Relaxed surfaces of Nb4SiFe5Ni2 (C2/m)

Miller indices refer to the conventional cell with roughly a = 8.4 Å, b = 4.8 Å, c = 7.9 Å, beta = 90.1°. A slab's termination, or an adsorbate's site, needn't be the most stable one. Unless it was free, the lattice is the bulk crystal's, which may come from another functional.

A (001) slab (20 Fe, 16 Nb, 8 Ni and 4 Si atoms), relaxed in r2SCAN with the first 16 atoms held:
48
Lattice="4.7944 0 0 0 8.4634 0 0 0 29.0623" pbc="T T F"
Fe 0 0.064 11.816
Fe 2.397 4.296 11.816
Nb 2.397 1.493 12.298
Nb 0 5.725 12.298
Ni 0 1.517 13.796
Fe 1.182 3.607 13.773
Fe 3.612 3.607 13.773
Ni 2.397 5.748 13.796
Fe 1.215 7.839 13.773
Fe 3.579 7.839 13.773
Nb 2.397 1.53 15.266
Nb 0 5.762 15.266
Si 0 0.128 15.754
Si 2.397 4.36 15.754
Nb 0 2.958 16.242
Nb 2.397 7.19 16.242
Nb 2.397 1.377 7.645
Nb 0 5.609 7.645
Si 2.397 4.17 7.722
Si 0 8.402 7.722
Nb 0 2.823 8.431
Nb 2.397 7.055 8.431
Fe 1.199 0.736 9.841
Fe 3.595 0.736 9.841
Ni 2.397 2.844 9.841
Fe 1.198 4.967 9.841
Fe 3.596 4.967 9.841
Ni 0 7.075 9.841
Nb 0 2.861 11.324
Nb 2.397 7.093 11.324
Fe 1.214 0.885 17.743
Fe 3.581 0.885 17.743
Ni 2.397 2.962 17.703
Fe 1.183 5.117 17.743
Fe 3.611 5.117 17.743
Ni 0 7.193 17.703
Nb 0 3.024 19.15
Nb 2.397 7.256 19.15
Fe 0 0.178 19.692
Fe 2.397 4.41 19.692
Nb 2.397 1.667 20.258
Nb 0 5.899 20.258
Ni 0 1.74 21.488
Ni 2.397 5.972 21.488
Fe 1.187 3.804 21.633
Fe 3.608 3.804 21.633
Fe 1.21 8.036 21.633
Fe 3.584 8.036 21.633

A (001) slab (40 Fe, 32 Nb, 16 Ni and 8 Si atoms), relaxed in r2SCAN:
96
Lattice="8.4634 0 0 0 9.5887 0 0 0 30.5324" pbc="T T F"
Si 4.156 2.397 7.466
Si 4.156 7.192 7.466
Nb 3.023 0 8.116
Nb 3.023 4.794 8.116
Nb 6.809 2.397 8.21
Nb 6.809 7.192 8.21
Fe 0.717 1.207 9.273
Fe 0.717 3.588 9.273
Fe 0.717 6.001 9.273
Fe 0.717 8.382 9.273
Ni 7.089 0 9.367
Fe 4.976 1.166 9.373
Ni 2.784 2.397 9.35
Fe 4.976 3.629 9.373
Ni 7.089 4.794 9.367
Fe 4.976 5.96 9.373
Ni 2.784 7.192 9.35
Fe 4.976 8.423 9.373
Nb 2.855 0 10.872
Nb 7.084 2.397 10.896
Nb 2.855 4.794 10.872
Nb 7.084 7.192 10.896
Fe 0.063 0 11.309
Fe 4.269 2.397 11.324
Fe 0.063 4.794 11.309
Fe 4.269 7.192 11.324
Nb 5.712 0 11.817
Nb 1.495 2.397 11.819
Nb 5.712 4.794 11.817
Nb 1.495 7.192 11.819
Ni 1.521 0 13.303
Fe 3.607 1.189 13.289
Fe 7.842 1.209 13.282
Ni 5.745 2.397 13.316
Fe 3.607 3.606 13.289
Fe 7.842 3.586 13.282
Ni 1.521 4.794 13.303
Fe 3.607 5.983 13.289
Fe 7.842 6.003 13.282
Ni 5.745 7.192 13.316
Fe 3.607 8.4 13.289
Fe 7.842 8.38 13.282
Nb 5.76 0 14.786
Nb 1.532 2.397 14.79
Nb 5.76 4.794 14.786
Nb 1.532 7.192 14.79
Si 0.131 0 15.261
Si 4.357 2.397 15.271
Si 0.131 4.794 15.261
Si 4.357 7.192 15.271
Nb 2.956 0 15.742
Nb 7.192 2.397 15.747
Nb 2.956 4.794 15.742
Nb 7.192 7.192 15.747
Ni 7.207 0 17.216
Fe 0.881 1.208 17.243
Ni 2.968 2.397 17.229
Fe 0.881 3.586 17.243
Ni 7.207 4.794 17.216
Fe 0.881 6.003 17.243
Ni 2.968 7.192 17.229
Fe 0.881 8.38 17.243
Fe 5.11 1.188 17.251
Fe 5.11 3.606 17.251
Fe 5.11 5.983 17.251
Fe 5.11 8.4 17.251
Nb 2.994 0 18.714
Nb 7.241 2.397 18.715
Nb 2.994 4.794 18.714
Nb 7.241 7.192 18.715
Fe 0.219 0 19.209
Fe 4.425 2.397 19.223
Fe 0.219 4.794 19.209
Fe 4.425 7.192 19.223
Nb 5.868 0 19.636
Nb 5.868 4.794 19.636
Nb 1.634 2.397 19.661
Nb 1.634 7.192 19.661
Ni 1.705 0 21.183
Fe 7.975 1.231 21.16
Ni 5.863 2.397 21.165
Fe 7.975 3.563 21.16
Ni 1.705 4.794 21.183
Fe 7.975 6.026 21.16
Ni 5.863 7.192 21.165
Fe 7.975 8.357 21.16
Fe 3.772 1.19 21.259
Fe 3.772 3.604 21.259
Fe 3.772 5.985 21.259
Fe 3.772 8.398 21.259
Nb 6.143 0 22.322
Nb 6.143 4.794 22.322
Nb 1.465 2.397 22.416
Nb 1.465 7.192 22.416
Si 0.332 0 23.067
Si 0.332 4.794 23.067

A (100) slab (20 Fe, 16 Nb, 8 Ni and 4 Si atoms), relaxed in r2SCAN:
48
Lattice="4.7944 0 0 0 7.8772 0 0 0 30.3159" pbc="T T F"
Ni 2.397 5.838 7.436
Nb 0 7.091 7.546
Nb 0 4.269 7.557
Fe 1.151 1.757 8.028
Fe 3.643 1.757 8.028
Fe 2.397 3.732 8.715
Si 2.397 7.679 8.869
Fe 1.192 5.663 9.556
Fe 3.602 5.663 9.556
Nb 0 0.214 10.216
Ni 2.397 1.753 10.216
Nb 0 3.181 10.232
Nb 2.397 4.189 11.604
Ni 0 5.653 11.638
Nb 2.397 7.153 11.64
Fe 1.215 1.719 12.312
Fe 3.579 1.719 12.312
Si 0 7.602 13.041
Fe 0 3.657 13.05
Fe 1.217 5.606 13.764
Fe 3.577 5.606 13.764
Nb 2.397 0.197 14.458
Ni 0 1.653 14.462
Nb 2.397 3.167 14.454
Nb 0 4.089 15.862
Ni 2.397 5.603 15.854
Nb 0 7.059 15.858
Fe 1.18 1.651 16.552
Fe 3.614 1.651 16.552
Fe 2.397 3.599 17.266
Si 2.397 7.532 17.275
Fe 1.182 5.537 18.004
Fe 3.612 5.537 18.004
Nb 0 0.104 18.676
Ni 2.397 1.603 18.678
Nb 0 3.068 18.712
Nb 2.397 4.076 20.084
Ni 0 5.504 20.1
Nb 2.397 7.043 20.1
Fe 1.205 1.593 20.76
Fe 3.589 1.593 20.76
Si 0 7.455 21.447
Fe 0 3.524 21.601
Fe 1.246 5.499 22.288
Fe 3.548 5.499 22.288
Nb 2.397 0.166 22.769
Nb 2.397 2.988 22.759
Ni 0 1.418 22.88

A (101) slab (20 Fe, 16 Nb, 8 Ni and 4 Si atoms), relaxed in r2SCAN:
48
Lattice="4.7944 0 0 0 11.4676 0 0 0 26.1631" pbc="T T F"
Nb 0 10.147 7.728
Fe 1.207 1.354 7.868
Fe 3.588 1.354 7.868
Nb 2.397 3.94 8.409
Ni 0 7.56 8.368
Si 0 5.344 8.651
Fe 2.397 10.982 8.719
Ni 0 3.021 9.112
Nb 2.397 6.772 9.308
Fe 1.196 9.169 9.674
Fe 3.598 9.169 9.674
Nb 0 0.249 10.096
Nb 2.397 1.941 10.337
Fe 1.203 4.539 10.668
Fe 3.591 4.539 10.668
Nb 0 7.06 11.043
Ni 2.397 10.75 11.166
Fe 0 2.668 11.603
Si 2.397 8.404 11.618
Ni 2.397 6.039 12.099
Nb 0 9.738 12.262
Fe 1.21 0.81 12.591
Fe 3.584 0.81 12.591
Nb 2.397 3.375 12.988
Nb 0 5.017 13.176
Fe 1.187 7.582 13.573
Fe 3.607 7.582 13.573
Nb 2.397 10.121 13.901
Ni 0 2.353 14.065
Si 0 11.455 14.545
Fe 2.397 5.724 14.561
Ni 0 9.11 14.997
Nb 2.397 1.332 15.121
Fe 1.194 3.853 15.495
Fe 3.601 3.853 15.495
Nb 0 6.451 15.827
Nb 2.397 8.143 16.067
Fe 1.201 10.69 16.489
Fe 3.593 10.69 16.489
Nb 0 1.619 16.856
Ni 2.397 5.371 17.052
Fe 0 8.877 17.444
Si 2.397 3.048 17.513
Ni 2.397 0.832 17.796
Nb 0 4.452 17.754
Fe 1.191 7.038 18.295
Fe 3.604 7.038 18.295
Nb 2.397 9.713 18.435

A (201) slab (30 Fe, 24 Nb, 12 Ni and 6 Si atoms), relaxed in r2SCAN:
72
Lattice="4.7944 0 0 0 17.7619 0 0 0 26.0388" pbc="T T F"
Si 2.397 15.977 7.524
Ni 2.397 0.418 7.805
Ni 0 8.877 7.918
Nb 2.397 3.198 8.055
Nb 0 12.002 8.065
Nb 0 16.911 8.462
Nb 2.397 8.088 8.565
Fe 1.193 5.623 8.903
Fe 3.601 5.623 8.903
Fe 1.194 14.432 8.853
Fe 3.601 14.432 8.853
Fe 0 3.546 9.238
Fe 2.397 12.351 9.213
Fe 1.2 1.424 9.547
Fe 3.595 1.424 9.547
Fe 1.191 10.241 9.533
Fe 3.604 10.241 9.533
Nb 0 7.783 10.21
Nb 2.397 16.712 10.189
Nb 2.397 3.727 10.786
Ni 2.397 6.468 10.826
Nb 0 12.563 10.757
Ni 0 15.358 10.779
Si 0 0.012 11.13
Si 2.397 8.891 11.173
Ni 0 2.399 11.473
Ni 2.397 11.251 11.46
Nb 2.397 14.073 11.469
Nb 0 5.188 11.575
Nb 2.397 1.098 12.184
Nb 0 9.951 12.187
Fe 1.187 7.466 12.747
Fe 3.607 7.466 12.747
Fe 1.21 16.351 12.708
Fe 3.585 16.351 12.708
Fe 2.397 5.416 13.045
Fe 0 14.302 12.993
Fe 1.187 3.367 13.33
Fe 3.607 3.367 13.33
Fe 1.21 12.252 13.291
Fe 3.584 12.252 13.291
Nb 0 0.858 13.854
Nb 2.397 9.767 13.852
Nb 2.397 14.53 14.463
Nb 0 5.646 14.57
Ni 0 8.467 14.579
Ni 2.397 17.318 14.565
Si 2.397 1.944 14.908
Si 0 10.827 14.866
Ni 0 13.249 15.213
Ni 2.397 4.36 15.259
Nb 2.397 7.155 15.281
Nb 0 15.991 15.252
Nb 0 3.006 15.849
Nb 2.397 11.936 15.829
Fe 1.197 0.532 16.491
Fe 3.597 0.532 16.491
Fe 1.207 9.476 16.506
Fe 3.587 9.476 16.506
Fe 0 7.366 16.827
Fe 2.397 16.172 16.801
Fe 1.204 14.095 17.135
Fe 3.59 14.095 17.135
Fe 1.204 5.286 17.186
Fe 3.591 5.286 17.186
Nb 0 11.63 17.473
Nb 2.397 2.806 17.576
Nb 2.397 7.715 17.974
Nb 0 16.52 17.983
Ni 2.397 10.842 18.121
Ni 0 1.537 18.234
Si 0 3.741 18.513

A (010) slab (30 Fe, 24 Nb, 12 Ni and 6 Si atoms), relaxed in r2SCAN:
72
Lattice="7.8772 0 0 -0.138 8.4623 0 0 0 29.1302" pbc="T T F"
Fe 1.949 3.889 7.469
Fe 5.79 4.573 7.469
Fe 3.939 0 8.48
Si 0 0 8.632
Ni 1.919 1.462 8.614
Ni 5.82 7 8.614
Nb 4.315 2.806 8.72
Nb 7.428 2.769 8.662
Nb 0.312 5.693 8.662
Nb 3.424 5.656 8.72
Fe 5.838 0.735 9.654
Fe 1.895 3.558 9.733
Fe 5.844 4.905 9.733
Fe 1.901 7.728 9.654
Nb 3.4 1.41 10.944
Nb 4.34 7.053 10.944
Nb 0.416 1.431 11
Ni 5.871 2.789 10.968
Si -0.069 4.231 11.004
Fe 3.87 4.231 11.007
Ni 1.868 5.674 10.968
Nb 7.324 7.031 11
Fe 5.878 0.706 12.121
Fe 1.861 7.756 12.121
Fe 1.928 3.516 12.197
Fe 5.811 4.946 12.197
Fe 3.939 0 13.349
Si 0 0 13.351
Ni 1.941 1.425 13.364
Nb 4.373 2.797 13.355
Nb 7.346 2.83 13.389
Nb 0.393 5.633 13.389
Nb 3.366 5.665 13.355
Ni 5.798 7.038 13.364
Fe 5.876 0.717 14.566
Fe 1.932 3.514 14.564
Fe 5.807 4.949 14.564
Fe 1.863 7.745 14.566
Nb 0.462 1.401 15.742
Nb 7.278 7.061 15.742
Nb 3.435 1.434 15.775
Ni 5.867 2.806 15.766
Si -0.069 4.231 15.779
Fe 3.87 4.231 15.781
Ni 1.872 5.656 15.766
Nb 4.304 7.028 15.775
Fe 5.88 0.715 16.933
Fe 1.859 7.747 16.933
Fe 1.93 3.525 17.009
Fe 5.809 4.938 17.009
Si 0 0 18.126
Fe 3.939 0 18.123
Nb 7.392 2.8 18.13
Nb 0.347 5.662 18.13
Ni 1.937 1.442 18.162
Nb 4.409 2.821 18.186
Nb 3.331 5.641 18.186
Ni 5.802 7.02 18.162
Fe 5.913 0.674 19.397
Fe 1.826 7.789 19.397
Fe 1.97 3.496 19.476
Fe 5.769 4.966 19.476
Nb 3.493 1.425 20.411
Nb 4.246 7.037 20.411
Nb 0.38 1.462 20.468
Ni 5.888 2.769 20.517
Si -0.069 4.231 20.498
Ni 1.851 5.693 20.517
Nb 7.359 7 20.468
Fe 3.87 4.231 20.65
Fe 5.86 0.342 21.661
Fe 1.879 8.12 21.661

A (20-1) slab (30 Fe, 24 Nb, 12 Ni and 6 Si atoms), relaxed in r2SCAN with the first 24 atoms held:
72
Lattice="4.7944 0 0 0 18.005 0 0 0 25.2584" pbc="T T F"
Nb 2.397 6.701 11.092
Nb 0 15.703 11.092
Ni 2.397 3.863 11.169
Ni 0 12.865 11.169
Fe 2.397 1.427 11.481
Fe 0 10.429 11.481
Ni 0 7.994 11.793
Ni 2.397 16.996 11.793
Nb 0 5.155 11.869
Nb 2.397 14.158 11.869
Nb 0 0.313 12.498
Nb 2.397 9.316 12.498
Fe 1.182 2.806 13.032
Fe 3.612 2.806 13.032
Fe 1.215 11.808 13.032
Fe 3.579 11.808 13.032
Si 2.397 4.903 13.332
Si 0 13.906 13.332
Fe 1.182 7.001 13.632
Fe 3.612 7.001 13.632
Fe 1.215 16.004 13.632
Fe 3.579 16.004 13.632
Nb 2.397 0.491 14.166
Nb 0 9.494 14.166
Ni 0 6.201 7.59
Ni 2.397 15.204 7.59
Fe 0 3.377 7.718
Nb 0 8.818 7.669
Fe 2.397 12.379 7.718
Nb 2.397 17.821 7.669
Ni 0 1.019 8.036
Ni 2.397 10.022 8.036
Nb 2.397 7.138 8.277
Nb 0 16.14 8.277
Nb 2.397 2.456 8.796
Nb 0 11.459 8.796
Fe 1.208 4.847 9.265
Fe 3.586 4.847 9.265
Fe 1.189 13.849 9.265
Fe 3.605 13.849 9.265
Si 0 6.964 9.728
Si 2.397 15.967 9.728
Fe 1.17 0.058 9.929
Fe 3.624 0.058 9.929
Fe 1.227 9.061 9.929
Fe 3.567 9.061 9.929
Nb 0 2.519 10.437
Nb 2.397 11.522 10.437
Nb 0 4.645 14.795
Nb 2.397 13.648 14.795
Ni 0 1.801 14.857
Ni 2.397 10.803 14.857
Fe 2.397 8.394 15.188
Fe 0 17.397 15.188
Ni 2.397 5.908 15.461
Ni 0 14.911 15.461
Nb 2.397 3.09 15.703
Nb 0 12.092 15.703
Nb 0 7.275 16.157
Nb 2.397 16.277 16.157
Fe 1.22 0.755 16.774
Fe 3.574 0.755 16.774
Fe 1.177 9.758 16.774
Fe 3.617 9.758 16.774
Si 0 2.892 16.955
Si 2.397 11.895 16.955
Fe 1.189 4.987 17.333
Fe 3.605 4.987 17.333
Fe 1.208 13.99 17.333
Fe 3.587 13.99 17.333
Nb 2.397 7.402 17.568
Nb 0 16.404 17.568

A (11-2) slab (40 Fe, 32 Nb, 16 Ni and 8 Si atoms), relaxed in r2SCAN:
96
Lattice="9.727 0 0 -4.6145 11.5196 0 0 0 25.9287" pbc="T T F"
Fe 1.333 7.593 7.687
Fe 6.197 7.593 7.687
Nb -0.008 5.063 7.78
Nb 4.856 5.063 7.78
Ni -1.108 7.557 7.92
Ni 3.755 7.557 7.92
Fe -0.027 2.291 8.322
Fe 4.836 2.291 8.322
Nb -2.098 10.075 8.323
Nb 2.766 10.075 8.323
Si -4.543 11.475 8.624
Si 0.321 11.475 8.624
Fe 2.415 5.749 8.662
Fe 7.279 5.749 8.662
Fe 0.253 9.121 9.104
Fe 5.117 9.121 9.104
Nb 2.453 1.404 9.294
Nb 7.316 1.404 9.294
Fe -1.161 3.888 9.584
Fe 3.702 3.888 9.584
Ni 1.262 3.82 9.65
Ni 6.125 3.82 9.65
Nb 0.111 6.455 10.052
Nb 4.974 6.455 10.052
Nb -2.265 8.132 10.274
Nb 2.598 8.132 10.274
Ni -3.403 10.703 10.594
Fe -0.984 10.666 10.589
Ni 1.46 10.703 10.594
Fe 3.879 10.666 10.589
Nb 0.045 1.667 10.925
Nb 4.909 1.667 10.925
Fe 2.527 5.432 11.079
Fe 7.39 5.432 11.079
Si 2.51 3.041 11.54
Si 7.373 3.041 11.54
Fe 0.191 8.813 11.551
Fe 5.054 8.813 11.551
Fe 2.458 0.656 11.996
Fe 7.322 0.656 11.996
Nb 0.097 4.376 12.119
Nb 4.96 4.376 12.119
Ni -1.079 6.923 12.506
Fe 1.384 6.943 12.493
Ni 3.785 6.923 12.506
Fe 6.247 6.943 12.493
Nb -2.235 9.487 12.831
Nb 2.628 9.487 12.831
Nb 0.258 11.165 13.098
Nb 5.122 11.165 13.098
Fe 1.254 2.189 13.436
Ni 3.716 2.209 13.422
Fe 6.118 2.189 13.436
Ni 8.58 2.209 13.422
Nb 2.541 4.756 13.809
Nb 7.405 4.756 13.809
Fe 0.18 8.477 13.933
Fe 5.043 8.477 13.933
Fe 2.447 0.319 14.378
Fe 7.31 0.319 14.378
Si 0.128 6.092 14.389
Si 4.991 6.092 14.389
Fe 0.111 3.701 14.85
Fe 4.975 3.701 14.85
Nb -2.271 7.465 15.003
Nb 2.592 7.465 15.003
Ni -3.437 9.949 15.335
Ni 1.427 9.949 15.335
Fe -0.992 9.986 15.34
Fe 3.871 9.986 15.34
Nb 0.04 1.001 15.655
Nb 4.903 1.001 15.655
Nb 2.527 2.678 15.876
Nb 7.391 2.678 15.876
Fe -1.064 5.244 16.344
Fe 3.799 5.244 16.344
Ni 1.376 5.313 16.278
Ni 6.239 5.313 16.278
Nb 0.185 7.728 16.634
Nb 5.049 7.728 16.634
Fe 2.385 0.011 16.825
Fe 7.248 0.011 16.825
Fe 0.222 3.383 17.267
Fe 5.086 3.383 17.267
Si -2.298 9.177 17.305
Si 2.566 9.177 17.305
Fe -2.199 6.842 17.607
Fe 2.665 6.842 17.607
Nb 0.121 10.577 17.606
Nb 4.985 10.577 17.606
Ni 3.746 1.576 18.009
Ni 8.61 1.576 18.009
Nb 2.646 4.069 18.148
Nb 7.509 4.069 18.148
Fe 1.304 1.539 18.242
Fe 6.168 1.539 18.242

A (110) slab (30 Fe, 24 Nb, 12 Ni and 6 Si atoms), relaxed in r2SCAN with the first 24 atoms held:
72
Lattice="7.8772 0 0 -0.138 9.7261 0 0 0 26.5942" pbc="T T F"
Fe 3.87 2.5 11.561
Si 7.808 2.5 11.561
Fe 3.801 7.363 11.561
Si 7.739 7.363 11.561
Fe 1.924 1.274 12.263
Ni 1.866 3.735 12.261
Fe 1.855 6.137 12.263
Ni 1.797 8.598 12.261
Nb 4.375 0.081 12.947
Nb 4.306 4.945 12.947
Nb 7.343 0.092 12.952
Fe 5.815 2.528 12.974
Nb 7.274 4.955 12.952
Fe 5.747 7.391 12.974
Fe 1.924 0.108 14.32
Nb 0.396 2.544 14.342
Nb 3.364 2.555 14.348
Fe 1.855 4.971 14.32
Nb 0.327 7.407 14.342
Nb 3.295 7.418 14.348
Fe 5.815 1.363 15.031
Ni 5.804 3.764 15.033
Fe 5.747 6.226 15.031
Ni 5.735 8.627 15.033
Fe 3.907 4.746 7.474
Fe 3.838 9.609 7.474
Si 0.043 0.022 7.613
Si -0.026 4.885 7.613
Fe 1.919 3.561 8.041
Fe 1.85 8.424 8.041
Ni 1.971 1.146 8.168
Ni 1.902 6.009 8.168
Fe 5.884 0.024 8.729
Fe 5.815 4.887 8.729
Nb 4.374 2.432 8.821
Nb 7.42 2.446 8.777
Nb 4.305 7.295 8.821
Nb 7.351 7.309 8.777
Fe 1.922 2.491 10.135
Fe 1.854 7.354 10.135
Nb 3.408 0.066 10.155
Nb 3.339 4.929 10.155
Nb 0.42 0.041 10.264
Nb 0.351 4.904 10.264
Ni 5.871 1.267 10.832
Fe 5.813 3.726 10.832
Ni 5.802 6.13 10.832
Fe 5.744 8.589 10.832
Fe 3.86 0.129 15.715
Si 7.811 0.126 15.724
Fe 3.791 4.992 15.715
Si 7.742 4.989 15.724
Ni 1.841 1.383 16.447
Ni 1.772 6.246 16.447
Fe 1.845 3.771 16.504
Fe 1.776 8.634 16.504
Nb 4.295 2.563 17.088
Nb 7.318 2.584 17.115
Nb 4.226 7.426 17.088
Nb 7.249 7.447 17.115
Fe 5.817 0.104 17.152
Fe 5.748 4.967 17.152
Nb 0.344 0.227 18.406
Nb 3.331 0.229 18.356
Nb 0.275 5.09 18.406
Nb 3.262 5.092 18.356
Fe 1.921 2.644 18.604
Fe 1.852 7.507 18.604
Ni 5.813 1.35 19.074
Fe 5.626 3.711 19.089
Ni 5.744 6.213 19.074
Fe 5.557 8.574 19.089

A (111) slab (30 Fe, 24 Nb, 12 Ni and 6 Si atoms), relaxed in r2SCAN with the first 24 atoms held:
72
Lattice="9.2215 0 0 -2.6105 9.3702 0 0 0 25.261" pbc="T T F"
Nb 4.179 1.171 11.089
Nb 2.874 5.856 11.089
Fe 6.888 0.652 11.628
Ni 6.263 2.971 11.637
Fe 5.582 5.337 11.628
Ni 4.958 7.656 11.637
Si 0 0 11.936
Si -1.305 4.685 11.936
Ni 1.653 1.714 12.235
Fe 1.029 4.033 12.244
Ni 0.348 6.4 12.235
Fe -0.277 8.718 12.244
Nb 3.737 3.514 12.784
Nb 2.432 8.199 12.784
Nb 8.372 2.256 13.399
Nb 7.067 6.941 13.399
Fe 5.658 1.519 13.452
Fe 4.353 6.204 13.452
Fe 3.364 0.879 13.785
Fe 2.059 5.564 13.785
Fe 1.071 0.24 14.119
Fe -0.235 4.925 14.119
Nb 6.273 4.188 14.172
Nb 4.968 8.873 14.172
Nb 5.368 4.256 7.78
Nb 4.063 8.941 7.78
Ni 8.696 1.326 8.035
Fe 8.069 3.63 7.967
Ni 7.391 6.011 8.035
Fe 6.764 8.315 7.967
Si 1.181 2.929 8.264
Si -0.124 7.614 8.264
Fe 3.515 2.222 8.556
Ni 2.862 4.647 8.575
Fe 2.21 6.907 8.556
Ni 1.557 9.332 8.575
Nb 6.208 1.825 9.112
Nb 4.903 6.51 9.112
Nb 1.643 0.505 9.555
Nb 0.337 5.19 9.555
Fe 6.867 4.449 9.768
Fe 5.562 9.134 9.768
Fe 4.531 3.819 10.137
Fe 3.225 8.504 10.137
Fe 2.251 3.168 10.418
Fe 0.946 7.853 10.418
Nb -0.441 2.431 10.507
Nb -1.746 7.116 10.507
Nb 1.711 2.909 14.772
Nb 0.406 7.594 14.772
Ni 5.075 0.048 15.342
Fe 4.373 2.425 15.336
Ni 3.77 4.733 15.342
Fe 3.068 7.11 15.336
Si 6.746 1.785 15.572
Si 5.441 6.47 15.572
Fe -0.157 1.131 15.998
Ni -0.829 3.488 15.995
Fe -1.462 5.816 15.998
Ni -2.134 8.173 15.995
Nb 2.518 0.53 16.461
Nb 1.213 5.215 16.461
Nb 5.945 4.076 16.992
Nb 4.64 8.761 16.992
Fe 3.271 3.334 17.253
Fe 1.966 8.019 17.253
Fe 1.013 2.581 17.431
Fe -0.292 7.266 17.431
Nb 5.083 1.338 17.641
Nb 3.778 6.023 17.641
Fe 7.613 1.923 17.85
Fe 6.307 6.609 17.85

A (11-1) slab (30 Fe, 24 Nb, 12 Ni and 6 Si atoms), relaxed in r2SCAN with the first 24 atoms held:
72
Lattice="9.2215 0 0 2.3748 9.4327 0 0 0 25.27" pbc="T T F"
Ni 1.653 0.829 11.064
Fe 2.258 3.153 11.076
Ni 2.84 5.546 11.064
Fe 3.445 7.87 11.076
Fe 4.552 3.812 11.371
Fe 5.739 8.528 11.371
Ni 6.263 2.078 11.678
Fe 6.846 4.47 11.666
Ni 7.451 6.794 11.678
Fe 8.033 9.186 11.666
Nb 8.372 0.253 12.211
Nb 9.56 4.969 12.211
Nb 3.737 1.516 12.816
Nb 4.924 6.232 12.816
Fe 1.029 2.261 12.888
Fe 2.216 6.978 12.888
Si 7.916 2.907 13.208
Si 9.104 7.623 13.208
Fe 5.582 3.553 13.528
Fe 6.77 8.269 13.528
Nb 2.874 4.298 13.601
Nb 4.061 9.014 13.601
Nb 6.273 0.845 14.206
Nb 7.46 5.561 14.206
Fe 3.568 0.173 7.439
Fe 4.755 4.889 7.439
Ni 4.142 2.482 7.631
Ni 5.329 7.198 7.631
Fe 5.873 0.833 7.673
Fe 7.061 5.55 7.673
Fe 8.174 1.543 7.984
Fe 9.362 6.259 7.984
Ni 8.823 3.785 8.145
Ni 10.01 8.501 8.145
Nb 1.682 2.141 8.637
Nb 2.869 6.858 8.637
Nb 6.312 3.3 8.997
Nb 7.5 8.017 8.997
Fe 3.529 4.125 9.207
Fe 4.717 8.841 9.207
Si 0.028 0.033 9.555
Si 1.215 4.749 9.555
Fe 6.892 0.65 9.838
Fe 8.079 5.366 9.838
Nb 4.207 1.378 9.957
Nb 5.395 6.094 9.957
Nb 8.774 2.637 10.553
Nb 9.962 7.353 10.553
Ni 9.547 3.744 14.73
Ni 10.734 8.461 14.73
Fe 8.95 1.339 14.771
Fe 10.138 6.055 14.771
Fe 2.065 1.981 15.025
Fe 3.253 6.697 15.025
Ni 3.781 0.267 15.319
Fe 4.36 2.641 15.345
Ni 4.968 4.983 15.319
Fe 5.548 7.357 15.345
Nb 7.116 3.162 15.899
Nb 8.304 7.879 15.899
Nb 2.4 4.392 16.421
Nb 3.588 9.108 16.421
Fe 7.811 0.459 16.704
Fe 8.999 5.175 16.704
Si 5.429 1.039 16.882
Si 6.616 5.756 16.882
Nb 9.676 2.447 17.07
Nb 10.863 7.163 17.07
Fe 3.016 1.707 17.253
Fe 4.203 6.424 17.253
Nb 4.871 3.682 17.516
Nb 6.059 8.399 17.516

A (10-1) slab (20 Fe, 16 Nb, 8 Ni and 4 Si atoms, net moment 1.6 μB), relaxed in r2SCAN with the first 20 atoms held:
48
Lattice="4.7944 0 0 0 11.6556 0 0 0 25.74" pbc="T T F"
Fe 1.182 4.191 10.722
Fe 3.612 4.191 10.722
Nb 0 1.594 11.078
Nb 2.397 11.537 11.324
Fe 1.215 8.94 11.68
Fe 3.579 8.94 11.68
Nb 0 6.385 12.02
Ni 2.397 2.597 12.153
Fe 2.397 5.006 12.631
Si 0 10.834 12.631
Ni 2.397 7.415 13.109
Nb 0 3.627 13.242
Fe 1.215 1.072 13.582
Fe 3.579 1.072 13.582
Nb 2.397 10.13 13.938
Nb 0 8.418 14.184
Fe 1.182 5.821 14.539
Fe 3.612 5.821 14.539
Nb 2.397 3.266 14.88
Ni 0 11.134 15.012
Ni 2.397 2.325 7.606
Nb 0 9.947 7.79
Fe 1.232 7.364 7.881
Fe 3.562 7.364 7.881
Nb 2.397 4.768 8.391
Nb 0 2.951 8.552
Fe 1.19 0.401 8.726
Fe 3.605 0.401 8.726
Ni 0 5.662 9.12
Nb 2.397 9.525 9.218
Si 2.397 2.266 9.848
Fe 0 8.102 9.771
Ni 0 10.574 10.279
Nb 2.397 6.728 10.396
Si 2.397 7.714 15.447
Fe 0 1.906 15.512
Ni 0 4.267 15.887
Nb 2.397 0.526 16.084
Fe 1.182 9.593 16.506
Fe 3.613 9.593 16.506
Nb 0 7.02 16.773
Nb 2.397 5.259 17.027
Nb 0 0.141 17.542
Fe 1.214 2.712 17.474
Fe 3.581 2.712 17.474
Ni 2.397 7.897 17.73
Si 0 4.787 18.135
Fe 2.397 10.674 18.238
